Relaxed crystal structures

Zn4Se3S (P-43m), relaxed in r2SCAN:
{"group": "P-43m", "cell": {"a": 5.597}, "sites": [["Zn", "4e", 0.2436, 0.2436, 0.2436], ["Se", "3c", 0, 0.5, 0.5], ["S", "1a", 0, 0, 0]]}

DyZnPO (R-3m), relaxed in r2SCAN:
{"group": "R-3m", "cell": {"a": 3.869, "c": 30.236}, "sites": [["Dy", "6c", 0, 0, 0.1203], ["Zn", "6c", 0, 0, 0.3037], ["P", "6c", 0, 0, 0.3879], ["O", "6c", 0, 0, 0.1945]]}

LaZnAsO (P4/nmm), relaxed in r2SCAN:
{"group": "P4/nmm", "origin": 2, "cell": {"a": 4.09, "c": 9.109}, "sites": [["La", "2c", 0.25, 0.25, 0.3662], ["Zn", "2a", 0.75, 0.25, 0], ["As", "2c", 0.25, 0.25, 0.8314], ["O", "2b", 0.75, 0.25, 0.5]]}

ZnCN2 (I-42d), relaxed in r2SCAN:
{"group": "I-42d", "cell": {"a": 8.786, "c": 5.411}, "sites": [["Zn", "8d", 0.0464, 0.25, 0.125], ["C", "8d", 0.5685, 0.25, 0.125], ["N", "16e", 0.0723, 0.6912, 0.4202]]}

Zn2NCl (Pna21), relaxed in r2SCAN:
{"group": "Pna2_1", "cell": {"a": 6.117, "b": 7.412, "c": 5.95}, "sites": [["Zn", "4a", 0.0169, 0.0263, 0], ["Zn", "4a", 0.1096, 0.6671, 0.1895], ["N", "4a", 0.082, 0.1288, 0.7237], ["Cl", "4a", 0.0856, 0.615, 0.733]]}

ZnSiN2 (Pna21), relaxed in r2SCAN:
{"group": "Pna2_1", "cell": {"a": 5.235, "b": 6.254, "c": 5.022}, "sites": [["Zn", "4a", 0.0836, 0.1245, 0], ["Si", "4a", 0.0727, 0.6251, 0.001], ["N", "4a", 0.0555, 0.5988, 0.3469], ["N", "4a", 0.1077, 0.1519, 0.4055]]}

ZnGeN2 (Pna21), relaxed in r2SCAN:
{"group": "Pna2_1", "cell": {"a": 5.447, "b": 6.425, "c": 5.188}, "sites": [["Zn", "4a", 0.0837, 0.1246, 0], ["Ge", "4a", 0.0767, 0.6254, 0.0008], ["N", "4a", 0.0661, 0.61, 0.3595], ["N", "4a", 0.0979, 0.1403, 0.3929]]}

ZnO (P63mc), relaxed in r2SCAN:
{"group": "P6_3mc", "cell": {"a": 3.235, "c": 5.212}, "sites": [["Zn", "2b", "1/3", "2/3", 0], ["O", "2b", "1/3", "2/3", 0.3795]]}

PrZnPO (R-3m), relaxed in r2SCAN:
{"group": "R-3m", "cell": {"a": 4.004, "c": 31.35}, "sites": [["Pr", "6c", 0, 0, 0.1182], ["Zn", "6c", 0, 0, 0.304], ["P", "6c", 0, 0, 0.3847], ["O", "6c", 0, 0, 0.195]]}

InGaP2 (I-42d), relaxed in r2SCAN:
{"group": "I-42d", "cell": {"a": 5.69, "c": 11.279}, "sites": [["Ga", "4a", 0, 0, 0], ["In", "4b", 0, 0, 0.5], ["P", "8d", 0.2229, 0.25, 0.125]]}

GaN (P63mc), relaxed in r2SCAN:
{"group": "P6_3mc", "cell": {"a": 3.183, "c": 5.183}, "sites": [["Ga", "2b", "1/3", "2/3", 0], ["N", "2b", "1/3", "2/3", 0.3768]]}
